Relaxed crystal structures

AgIn2AlAs2Te2 (P-4m2), relaxed in r2SCAN+rVV10:
{"group": "P-4m2", "cell": {"a": 4.29, "c": 12.638}, "sites": [["Ag", "1a", 0, 0, 0], ["Al", "1d", 0, 0, 0.5], ["In", "2f", 0.5, 0.5, 0.2764], ["As", "2g", 0, 0.5, 0.3982], ["Te", "2g", 0, 0.5, 0.8637]]}
